Relaxed surfaces of Ir2ZnSi (Fm-3m)

Miller indices refer to the conventional cell with roughly a = 5.9 Å. A slab's termination, or an adsorbate's site, needn't be the most stable one. Unless it was free, the lattice is the bulk crystal's, which may come from another functional.

A (110) slab (14 Ir, 7 Si and 7 Zn atoms), relaxed in r2SCAN:
28
Lattice="4.1998 0 0 0 5.9394 0 0 0 26.9194" pbc="T T F"
Zn 0 2.97 6.651
Si 0 0 7.205
Ir 2.1 1.463 7.279
Ir 2.1 4.477 7.279
Si 2.1 2.97 9.139
Zn 2.1 0 9.298
Ir 0 1.5 9.341
Ir 0 4.44 9.341
Si 0 0 11.316
Ir 2.1 1.492 11.401
Zn 0 2.97 11.385
Ir 2.1 4.447 11.401
Zn 2.1 0 13.46
Ir 0 1.474 13.46
Si 2.1 2.97 13.46
Ir 0 4.466 13.46
Ir 2.1 1.492 15.518
Zn 0 2.97 15.535
Ir 2.1 4.447 15.518
Si 0 0 15.603
Zn 2.1 0 17.621
Ir 0 1.5 17.579
Ir 0 4.44 17.579
Si 2.1 2.97 17.78
Ir 2.1 1.463 19.64
Ir 2.1 4.477 19.64
Si 0 0 19.715
Zn 0 2.97 20.269

A (331) slab (32 Ir, 16 Si and 16 Zn atoms), relaxed in r2SCAN:
64
Lattice="8.3996 0 0 2.0999 9.1532 0 0 0 25.2207" pbc="T T F"
Zn 2.103 5.717 7.311
Si 2.084 8.976 7.543
Zn 6.301 6.228 7.609
Ir 8.674 7.42 7.746
Ir 3.913 7.457 7.738
Zn 2.395 0.689 8.042
Zn 5.978 0.662 8.041
Ir 8.363 4.668 8.342
Ir 4.252 4.754 8.376
Si 2.083 3.35 8.6
Si 6.307 3.337 8.563
Ir 8.401 1.838 8.875
Ir 4.189 2.051 9.01
Ir 6.293 8.199 9.49
Ir 2.099 8.176 9.745
Si 8.378 6.744 9.922
Si 4.221 6.771 9.921
Ir 2.091 5.317 10.317
Ir 6.319 5.306 10.292
Zn 8.414 3.812 10.62
Zn 4.194 3.878 10.676
Ir 6.328 2.381 10.904
Ir 2.077 2.353 10.959
Si 4.191 0.879 11.133
Si 8.406 0.939 11.188
Ir 4.203 8.675 11.606
Ir 8.394 8.67 11.585
Zn 6.299 7.275 11.876
Zn 2.1 7.223 12.02
Ir 4.213 5.82 12.28
Ir 8.39 5.794 12.268
Si 2.093 4.337 12.61
Si 6.306 4.334 12.61
Ir 4.186 2.851 12.941
Ir 8.409 2.878 12.953
Zn 6.299 1.449 13.201
Zn 2.1 1.397 13.345
Ir 0.006 0.002 13.636
Ir 6.296 9.149 13.615
Si 8.393 7.733 14.033
Si 4.208 7.792 14.088
Ir 2.071 6.29 14.317
Ir 6.322 6.318 14.261
Zn 4.206 4.794 14.544
Zn 8.385 4.859 14.601
Ir 2.081 3.365 14.929
Ir 6.309 3.354 14.904
Si 4.179 1.9 15.3
Si 8.422 1.928 15.299
Ir 6.3 0.495 15.476
Ir 2.106 0.473 15.73
Ir 4.21 6.621 16.211
Ir 8.398 6.834 16.346
Si 6.316 5.322 16.62
Si 2.093 5.334 16.658
Ir 4.148 3.917 16.845
Ir 8.436 4.003 16.878
Zn 2.421 8.01 17.179
Zn 6.005 7.983 17.179
Ir 4.486 1.214 17.482
Ir 8.125 1.252 17.475
Zn 2.098 2.443 17.611
Si 8.416 8.848 17.678
Zn 6.296 2.955 17.909
